Relaxed crystal structures

InGaAsP (R3m), relaxed in HSE06+D3:
{"group": "R3m", "cell": {"a": 4.031, "c": 19.946}, "sites": [["In", "3a", 0, 0, 0], ["Ga", "3a", 0, 0, 0.4944], ["As", "3a", 0, 0, 0.6156], ["P", "3a", 0, 0, 0.1264]]}

Ga2AsP (R3m), relaxed in HSE06+D3:
{"group": "R3m", "cell": {"a": 3.891, "c": 19.076}, "sites": [["Ga", "3a", 0, 0, 0], ["Ga", "3a", 0, 0, 0.495], ["As", "3a", 0, 0, 0.6222], ["P", "3a", 0, 0, 0.1226]]}

GaAlAs2 (R3m), relaxed in HSE06+D3:
{"group": "R3m", "cell": {"a": 3.968, "c": 19.438}, "sites": [["Ga", "3a", 0, 0, 0], ["Al", "3a", 0, 0, 0.4996], ["As", "3a", 0, 0, 0.1251], ["As", "3a", 0, 0, 0.6247]]}

GaAlAsP (R3m), relaxed in HSE06+D3:
{"group": "R3m", "cell": {"a": 3.895, "c": 19.094}, "sites": [["Ga", "3a", 0, 0, 0], ["Al", "3a", 0, 0, 0.4953], ["As", "3a", 0, 0, 0.8728], ["P", "3a", 0, 0, 0.3726]]}

InGaP2 (R3m), relaxed in HSE06+D3:
{"group": "R3m", "cell": {"a": 3.967, "c": 19.529}, "sites": [["In", "3a", 0, 0, 0], ["Ga", "3a", 0, 0, 0.4991], ["P", "3a", 0, 0, 0.129], ["P", "3a", 0, 0, 0.6185]]}
